Relaxed structures from a DFT study of interstitial C near the interface of SiO2 on the polar faces of 4H-SiC

They can include metastable forms and reference structures, such as a clean host or a free molecule. Learned potentials proposed many of the starting structures, and made any amorphous part.

A periodic cell (C92H8O63Si120, charge +1, net moment 1 μB), relaxed in HSE06:
283
Lattice="11.0972 0 0 -0.4268 11.089 0 -0.8096 0.6209 25.9901" pbc="T T T"
C 4.058 4.664 0.495
C 3.17 7.653 0.624
C 7.967 1.074 0.733
C 4.931 1.665 0.66
C 0.973 5.328 0.723
C 6.159 6.892 0.699
C 8.28 9.055 0.714
C 10.854 0.14 0.777
C 1.888 2.41 0.765
C 10.016 3.08 0.796
C 7.035 3.919 0.775
C 9.189 6.095 0.803
C 0.187 8.318 0.806
C 5.306 9.847 0.786
C 2.32 10.589 0.764
Si 3.627 2.93 1.235
Si 2.754 5.881 1.166
Si 6.6 2.205 1.349
Si 5.738 5.158 1.284
Si 7.858 7.347 1.348
Si 4.879 8.115 1.327
Si 1.899 8.847 1.342
Si 7.038 10.355 1.269
Si 1.463 0.691 1.383
Si 0.61 3.608 1.387
Si 8.74 4.348 1.388
Si -0.222 6.612 1.434
Si 9.987 9.526 1.382
Si 4.036 11.072 1.364
Si 9.636 1.393 1.501
C 2.756 5.874 3.118
C 6.6 2.183 3.234
C 3.625 2.931 3.16
C 5.732 5.142 3.187
C 7.881 7.348 3.231
C 4.883 8.102 3.211
C 1.912 8.835 3.229
C 7.041 10.343 3.188
C 4.04 11.067 3.241
C 1.475 0.698 3.261
C 9.609 1.418 3.333
C 0.625 3.64 3.263
C 8.741 4.388 3.26
C -0.215 6.601 3.287
C 10.007 9.55 3.261
Si 3.191 1.211 3.848
Si 5.316 3.42 3.832
Si 2.347 4.159 3.812
Si 7.442 5.625 3.844
Si 4.453 6.372 3.811
Si 1.504 7.102 3.841
Si 6.598 8.602 3.823
Si 6.178 0.46 3.851
Si 0.218 1.926 3.914
Si 8.305 2.664 3.88
Si 10.451 4.875 3.884
Si 9.588 7.833 3.88
Si 3.613 9.337 3.855
Si 0.627 10.056 3.873
Si 8.733 10.78 3.89
C 6.18 0.451 5.744
C 5.323 3.416 5.733
C 2.352 4.161 5.724
C 7.45 5.628 5.737
C 4.461 6.376 5.716
C 1.502 7.105 5.738
C 6.598 8.599 5.724
C 3.194 1.207 5.75
C 0.213 1.929 5.789
C 8.308 2.665 5.76
C 10.451 4.882 5.763
C 9.594 7.838 5.764
C 3.616 9.336 5.75
C 0.633 10.061 5.768
C 8.736 10.787 5.77
Si 5.737 5.146 6.343
Si 7.872 7.361 6.344
Si 1.494 0.7 6.388
Si 9.59 1.429 6.368
Si 6.597 2.173 6.357
Si 3.622 2.929 6.366
Si 0.65 3.662 6.364
Si 8.736 4.394 6.357
Si 2.772 5.878 6.367
Si -0.206 6.61 6.357
Si 4.893 8.099 6.351
Si 1.918 8.828 6.374
Si 10.022 9.563 6.383
Si 7.027 10.312 6.374
Si 4.046 11.06 6.371
C 9.592 1.428 8.244
C 6.597 2.168 8.241
C 0.657 3.663 8.246
C 8.741 4.393 8.239
C 5.736 5.154 8.23
C -0.201 6.615 8.238
C 7.871 7.37 8.223
C 4.896 8.101 8.248
C 1.496 0.701 8.284
C 3.626 2.927 8.265
C 2.77 5.88 8.271
C 1.919 8.827 8.269
C 10.026 9.569 8.272
C 7.032 10.32 8.265
C 4.047 11.058 8.271
Si 10.052 3.143 8.831
Si 6.999 3.901 8.818
Si 9.17 6.151 8.803
Si -0.224 0.214 8.884
Si 7.889 0.96 8.891
Si 4.899 1.697 8.901
Si 1.925 2.438 8.896
Si 4.046 4.649 8.897
Si 1.065 5.38 8.895
Si 6.173 6.873 8.87
Si 3.203 7.601 8.902
Si 0.211 8.333 8.886
Si 8.308 9.083 8.876
Si 5.331 9.82 8.882
Si 2.348 10.546 8.897
C 10.065 3.132 10.698
C 6.986 3.903 10.673
C 9.164 6.157 10.652
C 7.898 0.972 10.807
C 4.904 1.706 10.819
C 1.928 2.445 10.805
C 4.051 4.654 10.807
C 1.064 5.373 10.812
C 6.173 6.884 10.774
C 3.215 7.599 10.823
C 0.21 8.325 10.786
C 8.308 9.085 10.774
C 5.347 9.828 10.776
C 2.356 10.537 10.801
C -0.649 11.31 10.782
Si 8.738 4.393 11.072
Si 1.503 0.708 11.352
Si 9.606 1.466 11.434
Si 6.623 2.218 11.421
Si 0.618 3.646 11.437
Si 5.774 5.156 11.381
Si 2.777 5.873 11.444
Si -0.261 6.583 11.366
Si 7.89 7.34 11.364
Si 4.92 8.129 11.442
Si 1.923 8.803 11.423
Si 10.019 9.577 11.352
Si 7.046 10.331 11.41
Si 4.077 11.05 11.386
Si 3.625 2.942 11.453
C 8.728 4.369 12.797
C 1.524 0.683 13.217
C 9.972 9.598 13.241
C 5.796 5.198 13.275
C -0.341 6.507 13.264
C 7.901 7.315 13.262
C 1.693 8.697 13.303
C 7.059 10.347 13.305
C 4.165 11.006 13.268
C 9.611 1.49 13.431
C 6.645 2.257 13.36
C 3.617 2.942 13.41
C 0.578 3.628 13.41
C 2.775 5.88 13.358
C 4.918 8.289 13.408
Si 0.558 10.066 13.708
Si 10.177 4.791 13.828
Si 7.638 5.483 13.779
Si 9.589 7.83 13.82
Si 6.242 0.513 13.933
Si 3.254 1.16 13.873
Si 8.365 2.925 13.86
Si 5.362 3.492 13.938
Si 1.324 6.966 13.88
Si 6.703 8.606 13.94
C 4.179 9.605 13.871
Si 8.733 10.827 13.922
Si 0.267 1.86 13.971
Si 2.27 4.189 14.024
Si 4.515 6.432 13.964
Si 2.688 9.184 14.761
C 8.718 4.439 15.12
H 1.209 6.99 15.345
O 9.587 7.983 15.449
O 1.222 10.119 15.357
O 6.069 0.465 15.543
O 3.116 1.061 15.532
O 0.52 1.457 15.625
O 5.512 3.671 15.568
O 4.705 6.178 15.591
O 7.028 8.604 15.567
O 8.8 10.532 15.551
O 2.002 4.391 15.651
O 3.008 8.42 16.09
Si 8.519 9.021 16.113
Si 1.746 0.531 16.204
H 8.704 4.472 16.205
Si 5.134 4.914 16.533
Si 6.172 0.638 17.135
H 10.399 1.661 17.096
Si 2.324 4.854 17.175
O 7.464 1.57 17.372
O 3.86 4.446 17.416
O 2.189 6.431 17.486
Si 2.85 7.884 17.603
O 4.874 1.412 17.734
O 6.212 5.282 17.669
O 8.767 8.929 17.677
O 5.828 10.226 17.775
O 1.395 11.298 17.763
O 10.042 1.494 17.972
O 4.353 7.947 18.159
O 1.44 4.11 18.291
Si 8.608 2.079 18.392
O 8.674 3.714 18.428
O 1.849 8.828 18.43
O 8.969 6.441 18.686
Si 5.509 8.939 18.721
Si 8.409 7.951 18.915
O 6.793 8.007 18.998
Si 1.468 10.265 19.067
Si 4.616 2.127 19.172
Si 5.897 4.975 19.273
O 3.055 2.438 19.43
O 5.526 3.413 19.397
Si 8.726 5.003 19.423
Si 1.876 3.484 19.733
O 8.198 1.441 19.813
H 4.848 5.829 19.818
O 0.026 10.233 19.753
O 7.269 5.163 20.109
O 4.964 9.488 20.122
O 9.082 8.596 20.218
O 2.586 10.622 20.189
O 5.107 1.058 20.261
O 0.561 2.776 20.346
O 9.867 4.736 20.526
Si 4.128 10.715 20.728
O 2.37 4.6 20.83
Si 10.054 9.715 20.857
Si 8.635 1.158 21.334
Si -0.51 3.521 21.326
O 9.159 10.938 21.401
O 1.054 6.686 21.734
O 9.49 2.455 21.797
Si 1.638 5.229 22.149
O -0.232 9.005 22.058
O 7.303 0.962 22.235
O 4.498 10.688 22.293
O 0.39 4.221 22.495
Si 0.212 7.626 22.75
Si 5.609 11.546 23.12
O 9.984 6.793 23.205
O 2.543 5.49 23.463
O 5.215 1.592 23.877
O 1.172 7.92 24.022
O 8.832 4.486 24.122
O 4.127 3.726 24.238
O 9.771 2.062 24.348
O 5.069 6.028 24.305
O 3.942 8.224 24.275
O 6.683 8.276 24.291
O 2.368 10.142 24.337
O 6.168 10.68 24.344
O -0.002 11.272 24.345
O 2.619 1.615 24.381
O 8.713 10.405 24.357
Si 9.596 5.897 24.485
Si 3.677 5.201 24.593
Si 4.066 2.237 24.775
Si 5.32 7.546 24.823
Si 2.444 8.59 24.764
Si 7.325 9.694 24.855
Si 1.496 11.35 24.913
Si 9.635 11.655 24.908
Si 8.801 3.149 25.066
O 7.453 2.17 25.349
O -0.092 5.693 25.303
O 8.565 6.794 25.362
H 0.996 3.039 25.661
H 6.257 4.525 25.671
H -0.644 8.896 25.702
H 4.462 10.479 25.684

A periodic cell (C183H16O126Si240, charge +2), relaxed in HSE06:
565
Lattice="10.6704 11.089 0 -11.524 11.089 0 -0.8096 0.6209 25.9901" pbc="T T T"
C 4.053 4.634 0.507
C 3.629 15.728 0.514
C -7.932 7.628 0.637
C 3.164 7.625 0.638
C 0.967 5.302 0.734
C -4.943 6.867 0.714
C 6.152 6.864 0.711
C -2.825 9.034 0.719
C 8.274 9.028 0.72
C -3.565 12.139 0.746
C 7.537 12.135 0.745
C -6.596 12.724 0.667
C 4.503 12.73 0.667
C 0.541 16.391 0.735
C 1.883 2.383 0.779
C -1.083 3.054 0.808
C -1.914 6.071 0.816
C 0.181 8.293 0.817
C -5.795 9.821 0.795
C 5.301 9.819 0.796
C -8.783 10.562 0.777
C 2.316 10.563 0.772
C -0.675 11.206 0.784
C 10.422 11.202 0.785
C 1.458 13.473 0.774
C -1.514 14.143 0.804
C -4.496 14.981 0.791
C 6.605 14.982 0.787
C -2.341 17.157 0.817
C -0.245 19.379 0.818
Si 2.749 5.852 1.177
Si -7.901 13.989 1.245
Si 3.197 13.993 1.244
Si 2.322 16.946 1.179
Si -6.224 8.089 1.34
Si 4.872 8.087 1.339
Si -4.066 10.33 1.282
Si 7.033 10.327 1.278
Si -5.793 16.219 1.297
Si 5.307 16.222 1.298
Si 0.606 3.582 1.399
Si -2.361 4.323 1.398
Si -0.228 6.588 1.445
Si -3.246 7.324 1.358
Si 1.893 8.821 1.351
Si -1.118 9.503 1.388
Si -7.067 11.045 1.375
Si 4.031 11.047 1.371
Si -10.067 11.753 1.395
Si 1.03 11.754 1.391
Si -4.932 13.267 1.364
Si 6.17 13.268 1.358
Si 0.177 14.67 1.395
Si -2.791 15.41 1.4
Si -0.655 17.675 1.446
Si -3.673 18.409 1.358
Si 1.466 19.91 1.354
Si -1.543 20.588 1.39
Si -1.895 12.457 1.511
Si 9.205 12.456 1.511
C 2.75 5.845 3.131
C 2.322 16.936 3.131
C -3.222 7.323 3.241
C -6.221 8.076 3.224
C 4.877 8.074 3.223
C 1.904 8.808 3.24
C -4.064 10.317 3.202
C 7.035 10.315 3.197
C 4.034 11.04 3.249
C -4.932 13.244 3.25
C 6.169 13.244 3.243
C -7.904 13.991 3.173
C 3.192 13.992 3.17
C -5.799 16.203 3.201
C 5.3 16.205 3.2
C -3.649 18.409 3.241
C 1.478 19.897 3.242
C 0.62 3.613 3.276
C -2.362 4.362 3.27
C -0.221 6.575 3.298
C -1.098 9.525 3.271
C -7.063 11.039 3.254
C -10.055 11.76 3.273
C 1.041 11.76 3.271
C -1.924 12.48 3.346
C 9.177 12.481 3.344
C 0.19 14.7 3.274
C -2.791 15.449 3.274
C -0.649 17.662 3.3
C -1.523 20.612 3.269
Si 2.342 4.13 3.826
Si 4.447 6.343 3.823
Si -4.507 8.576 3.837
Si 6.592 8.574 3.833
Si -6.215 14.48 3.848
Si 4.882 14.481 3.84
Si 1.912 15.22 3.822
Si 4.02 17.435 3.823
Si 0.213 1.899 3.925
Si -0.652 4.848 3.894
Si -3.661 5.599 3.854
Si 1.498 7.075 3.852
Si -1.517 7.807 3.89
Si -7.491 9.311 3.869
Si 3.606 9.31 3.863
Si 0.618 10.029 3.882
Si -2.373 10.754 3.904
Si 8.728 10.754 3.898
Si -5.354 11.522 3.867
Si 5.745 11.521 3.858
Si -8.339 12.272 3.862
Si 2.757 12.273 3.856
Si -0.218 12.988 3.925
Si -3.228 13.726 3.896
Si 7.873 13.727 3.889
Si -1.081 15.936 3.896
Si -4.089 16.686 3.857
Si 1.07 18.165 3.854
Si -1.943 18.895 3.891
Si 0.193 21.118 3.884
C 2.347 4.131 5.739
C -3.655 5.601 5.747
C 4.455 6.346 5.729
C -4.508 8.571 5.739
C 6.592 8.57 5.734
C 4.887 14.475 5.741
C 1.915 15.22 5.735
C 4.026 17.438 5.729
C 0.206 1.903 5.799
C -0.652 4.855 5.774
C 1.496 7.077 5.75
C -1.512 7.811 5.775
C -7.489 9.31 5.764
C 3.608 9.308 5.76
C 0.622 10.032 5.78
C -2.373 10.759 5.787
C 8.73 10.76 5.777
C -5.353 11.512 5.762
C 5.746 11.51 5.751
C -8.337 12.268 5.766
C 2.757 12.267 5.759
C -0.225 12.989 5.802
C -3.227 13.726 5.779
C 7.874 13.726 5.769
C -6.21 14.476 5.751
C -1.083 15.942 5.777
C -4.082 16.689 5.751
C 1.067 18.167 5.751
C -1.938 18.9 5.775
C 0.198 21.123 5.779
Si 0.644 3.634 6.377
Si -2.368 4.366 6.365
Si 2.766 5.848 6.379
Si -0.215 6.583 6.366
Si -3.234 7.332 6.356
Si -6.213 8.072 6.367
Si 4.887 8.069 6.356
Si -9.187 8.803 6.388
Si 1.91 8.8 6.381
Si -1.087 9.535 6.395
Si -4.083 10.283 6.395
Si 7.024 10.283 6.378
Si -7.059 11.032 6.39
Si 4.039 11.032 6.373
Si -10.038 11.762 6.401
Si 1.057 11.761 6.397
Si -1.946 12.489 6.385
Si 9.158 12.489 6.376
Si -4.938 13.233 6.381
Si 6.163 13.233 6.361
Si -7.908 13.987 6.387
Si 3.186 13.989 6.373
Si 0.213 14.723 6.377
Si -2.797 15.454 6.375
Si -5.793 16.205 6.36
Si 5.302 16.206 6.351
Si 2.336 16.939 6.378
Si -0.641 17.671 6.369
Si -3.657 18.42 6.357
Si -1.508 20.625 6.393
C -2.362 4.364 8.246
C -5.37 5.119 8.236
C -0.209 6.588 8.248
C -3.235 7.339 8.235
C 6.162 13.224 8.245
C -5.795 16.211 8.249
C -0.635 17.675 8.249
C -3.658 18.429 8.238
C 0.651 3.636 8.258
C 2.765 5.849 8.284
C -6.21 8.071 8.265
C 4.891 8.07 8.256
C -9.185 8.803 8.281
C 1.911 8.799 8.281
C -1.085 9.54 8.286
C -4.083 10.289 8.291
C 7.031 10.289 8.269
C -7.06 11.029 8.29
C 4.041 11.027 8.276
C -10.038 11.766 8.293
C 1.058 11.761 8.295
C -1.946 12.487 8.262
C 9.16 12.488 8.251
C -4.941 13.226 8.269
C -7.905 13.983 8.29
C 3.188 13.983 8.274
C 0.218 14.722 8.259
C -2.793 15.453 8.259
C 2.333 16.937 8.279
C -1.503 20.631 8.279
Si -1.05 3.113 8.838
Si -1.935 6.121 8.813
Si -1.484 14.202 8.849
Si -4.533 14.957 8.843
Si 6.568 14.956 8.818
Si -2.357 17.21 8.822
Si 1.057 5.352 8.903
Si -4.934 6.838 8.879
Si -7.906 7.571 8.912
Si 3.197 7.571 8.903
Si 0.199 8.305 8.893
Si -2.805 9.052 8.892
Si -5.789 9.79 8.919
Si 5.331 9.791 8.873
Si -8.761 10.528 8.914
Si 2.34 10.521 8.896
Si -11.753 11.273 8.9
Si -0.664 11.273 8.895
Si -3.65 12.015 8.916
Si 7.459 12.018 8.892
Si -6.638 12.747 8.941
Si 4.464 12.756 8.902
Si -9.608 13.496 8.92
Si 1.487 13.499 8.906
Si -7.485 15.704 8.917
Si 3.609 15.706 8.903
Si 0.628 16.44 8.908
Si -5.354 17.93 8.879
Si -0.221 19.394 8.896
Si -3.214 20.142 8.887
C -1.037 3.102 10.7
C -1.939 6.126 10.664
C -1.472 14.189 10.717
C 6.559 14.945 10.669
C -4.548 14.958 10.702
C -2.359 17.217 10.673
C 1.057 5.352 10.818
C -4.933 6.834 10.778
C -7.901 7.568 10.82
C 3.212 7.574 10.831
C 0.199 8.301 10.797
C -2.811 9.05 10.792
C -5.789 9.789 10.827
C 5.353 9.798 10.77
C -8.765 10.528 10.804
C 2.352 10.516 10.808
C -11.755 11.281 10.794
C -0.663 11.28 10.795
C -3.645 12.023 10.835
C 7.467 12.027 10.806
C 4.467 12.758 10.832
C -9.61 13.506 10.828
C 1.488 13.504 10.816
C -7.481 15.708 10.83
C 3.614 15.703 10.812
C 0.627 16.43 10.824
C -5.354 17.942 10.79
C -0.223 19.385 10.789
C -3.209 20.143 10.784
C -6.641 12.746 10.873
Si -2.363 4.356 11.075
Si -2.794 15.455 11.097
Si -1.494 1.435 11.44
Si 0.609 3.624 11.446
Si -5.325 5.097 11.373
Si 2.77 5.844 11.448
Si -0.268 6.555 11.376
Si -3.223 7.3 11.376
Si 4.922 8.107 11.414
Si -9.193 8.802 11.415
Si 1.913 8.782 11.405
Si -1.101 9.548 11.359
Si -4.085 10.29 11.438
Si 7.059 10.298 11.401
Si 4.083 11.011 11.358
Si -10.043 11.77 11.404
Si 1.06 11.773 11.355
Si 6.193 13.265 11.418
Si -5.759 16.212 11.402
Si 2.34 16.934 11.448
Si -0.681 17.654 11.394
Si -3.63 18.403 11.374
Si -1.491 20.637 11.386
Si -6.197 8.064 11.459
Si -7.075 11.004 11.481
Si -1.938 12.524 11.451
Si -4.922 13.27 11.457
Si -7.919 13.996 11.497
Si 3.184 13.998 11.465
Si 0.177 14.71 11.453
C -2.374 4.327 12.799
C -2.794 15.444 12.823
C -1.151 9.567 13.25
C 1.077 11.748 13.225
C -5.284 5.076 13.254
C -0.343 6.496 13.283
C -3.214 7.266 13.275
C 1.719 8.708 13.3
C -9.21 8.791 13.291
C -4.098 10.293 13.332
C 7.076 10.306 13.296
C 4.123 10.9 13.275
C -10.04 11.771 13.261
C -5.738 16.265 13.297
C -0.713 17.619 13.297
C -3.63 18.38 13.273
C -1.485 20.648 13.259
C -1.5 1.46 13.422
C 0.563 3.628 13.4
C 2.767 5.87 13.362
C -6.18 8.053 13.403
C 4.864 8.293 13.414
C -7.081 10.986 13.406
C -1.938 12.545 13.447
C -4.913 13.301 13.394
C 6.2 13.271 13.359
C 3.174 13.986 13.43
C 0.14 14.693 13.428
C 2.36 16.934 13.356
C -7.939 14.022 13.461
Si 0.527 10.053 13.7
Si -0.928 4.761 13.833
Si -3.47 5.426 13.779
Si -1.534 7.798 13.832
C 4.071 9.529 13.798
Si -3.891 16.552 13.802
Si -1.918 18.913 13.846
Si -2.735 2.875 13.86
Si -6.541 6.295 13.917
Si 1.332 6.958 13.877
Si 6.716 8.589 13.941
Si -10.459 10.047 13.881
Si -2.413 10.793 13.938
Si 8.779 10.784 13.922
Si 5.845 11.539 13.941
Si 2.794 12.216 13.892
Si -3.177 13.992 13.886
Si 4.93 14.505 13.949
Si -1.334 15.887 13.853
Si 0.998 18.158 13.894
Si 0.237 1.873 13.994
Si 2.245 4.177 14.04
Si 4.497 6.395 13.982
Si -4.445 8.53 13.957
Si -7.539 9.215 14.037
Si -5.372 11.537 13.974
Si -8.361 12.242 13.965
Si -0.187 12.932 13.979
Si -6.189 14.554 13.967
Si 1.825 15.274 14.04
Si 2.604 9.163 14.841
C -2.392 4.391 15.121
C -2.807 15.516 15.142
H 1.261 7.064 15.347
H 0.834 18.22 15.341
O 1.17 10.079 15.374
O -6.291 6.151 15.54
O -1.528 7.955 15.457
O -10.417 10.214 15.524
O 8.741 10.514 15.549
O 5.581 11.495 15.536
O 2.671 12.07 15.545
O -1.992 19.035 15.475
O 4.681 6.18 15.608
O -4.089 8.558 15.583
O 6.987 8.587 15.568
O -2.322 10.499 15.563
O -5.442 11.51 15.589
O -8.571 12.128 15.593
O 0.08 12.525 15.632
O 5.081 14.705 15.578
O -6.022 14.761 15.592
O 0.431 1.653 15.652
O 1.958 4.436 15.655
O -7.763 8.93 15.65
O 1.577 15.531 15.658
Si -2.601 8.987 16.127
Si -3.037 20.098 16.126
H -2.407 4.423 16.206
O 3.061 8.512 16.182
Si -9.989 11.629 16.225
Si 1.284 11.596 16.228
H -2.823 15.556 16.227
Si 4.763 15.994 16.513
Si -6.413 15.999 16.554
H -0.708 1.746 17.12
Si -8.014 8.229 17.109
Si 5.701 11.714 17.136
H -1.162 12.749 17.069
Si 1.977 16.212 17.091
O 2.017 17.823 17.063
Si 2.292 4.865 17.183
Si -5.29 11.795 17.159
O -4.046 12.809 17.331
O 6.986 12.653 17.358
O -7.697 15.538 17.42
O 3.457 15.649 17.393
O 2.172 6.453 17.471
O -4.818 5.265 17.64
Si 2.83 7.894 17.671
O -2.309 8.899 17.684
O -6.623 12.516 17.74
O 4.407 12.49 17.737
O -5.347 16.381 17.694
O -2.826 20.031 17.694
O -6.555 8.149 17.785
O 5.785 10.211 17.761
O 1.361 11.274 17.78
O -9.86 11.478 17.822
O -5.028 10.36 17.875
O -1.11 1.473 17.952
O -1.482 12.623 17.965
O -9.012 9.077 18.055
O 1.415 4.136 18.31
O 4.316 7.944 18.261
O 1.08 15.666 18.318
O -2.454 3.692 18.438
Si 8.138 13.149 18.386
Si -2.906 13.224 18.399
O 1.801 8.818 18.482
O -2.821 14.851 18.496
Si -5.506 9.011 18.646
O -2.131 6.414 18.682
O -2.601 17.555 18.712
Si 5.475 8.966 18.764
Si -2.678 7.926 18.924
Si -9.6 10.3 18.942
Si -3.16 19.061 18.944
O -4.288 8.017 19.016
Si 1.421 10.264 19.103
Si 4.107 13.283 19.129
O -4.775 19.122 19.057
Si -5.197 5.003 19.238
Si -6.916 13.214 19.178
O 2.544 13.675 19.247
Si -5.67 16.07 19.296
Si -2.386 4.983 19.427
O -8.473 13.538 19.428
O -6.01 14.503 19.421
O 5.055 14.541 19.355
Si -2.838 16.14 19.484
Si 1.454 14.794 19.649
Si 1.863 3.477 19.736
H -6.234 5.901 19.734
O -0.34 21.098 19.662
O -0.021 10.245 19.778
O -3.332 12.539 19.796
O 7.724 12.497 19.802
H -6.738 16.908 19.828
O -6.211 9.449 20.015
O -3.843 5.159 20.111
O 4.942 9.6 20.129
O -8.541 10.621 20.146
O -4.309 16.286 20.139
O -1.999 8.546 20.235
O 2.526 10.638 20.224
O 0.103 14.083 20.18
O -2.486 19.69 20.249
O 0.549 2.764 20.347
O -6.435 12.13 20.257
O 4.517 12.261 20.297
O -1.242 4.724 20.527
O -1.745 15.91 20.639
Si -6.995 10.684 20.677
O 2.356 4.587 20.843
Si 4.067 10.791 20.751
Si -1.427 20.769 20.815
Si -1.071 9.693 20.883
O 2.013 15.735 20.867
Si -0.525 3.506 21.325
O 9.256 10.967 21.319
Si 8.224 12.215 21.307
Si -2.889 12.251 21.317
Si -0.936 14.666 21.294
O -1.993 10.903 21.407
O -1.959 13.513 21.742
O -1.635 2.446 21.783
O 1.046 6.67 21.753
O 0.625 17.774 21.755
O -0.243 8.994 22.082
O -0.667 20.085 22.065
Si 1.623 5.207 22.163
O -6.566 10.631 22.235
O 6.904 11.977 22.226
O -4.223 12.085 22.227
Si 1.232 16.328 22.171
O 4.464 10.739 22.307
O 0.37 4.203 22.501
O -0.004 15.291 22.479
Si 0.199 7.608 22.767
Si -0.225 18.712 22.764
Si -5.492 11.519 23.083
Si 5.619 11.542 23.127
O -1.125 6.772 23.218
O -1.545 17.87 23.223
O 2.533 5.452 23.48
O 2.107 16.593 23.504
O -6.347 12.623 23.854
O 4.837 12.703 23.893
O 1.159 7.889 24.042
O 0.729 19.01 24.042
O -2.271 4.46 24.134
O -2.696 15.552 24.129
O 3.668 14.796 24.244
O -6.027 6 24.328
O -7.161 8.195 24.288
O 3.933 8.194 24.287
O -4.421 8.251 24.306
O 2.354 10.105 24.346
O -4.919 10.66 24.31
O 6.151 10.65 24.346
O -1.783 13.121 24.342
O -7.385 14.785 24.25
O -6.462 17.09 24.316
O -4.85 19.338 24.302
O -1.319 2.04 24.351
O -8.717 10.127 24.354
O -2.378 10.372 24.37
O -11.105 11.233 24.359
O -0.003 11.27 24.351
O -8.926 12.69 24.4
O 2.218 12.66 24.379
O -2.825 21.477 24.359
Si -1.508 5.872 24.497
Si -1.933 16.965 24.495
Si -7.851 16.256 24.604
Si 3.245 16.274 24.617
Si -5.781 7.521 24.837
Si 5.313 7.518 24.834
Si -8.657 8.571 24.776
Si 2.434 8.557 24.778
Si -7.463 13.292 24.776
Si 3.652 13.306 24.779
Si -3.779 9.675 24.856
Si 7.314 9.671 24.86
Si -9.607 11.326 24.925
Si 1.497 11.324 24.92
Si -1.468 11.634 24.912
Si 9.63 11.63 24.913
Si -2.291 3.122 25.075
Si -2.738 14.214 25.072
O -0.1 5.664 25.315
O -0.526 16.755 25.315
O -2.538 6.77 25.375
O -4.092 13.242 25.362
O 7.041 13.222 25.363
O -2.967 17.857 25.376
H 0.992 3.013 25.675
H -0.651 8.87 25.713
H 4.458 10.449 25.694
H -6.635 10.455 25.693
H 0.566 14.102 25.669
H -5.276 15.586 25.687
H 5.827 15.591 25.683
H -1.073 19.955 25.713
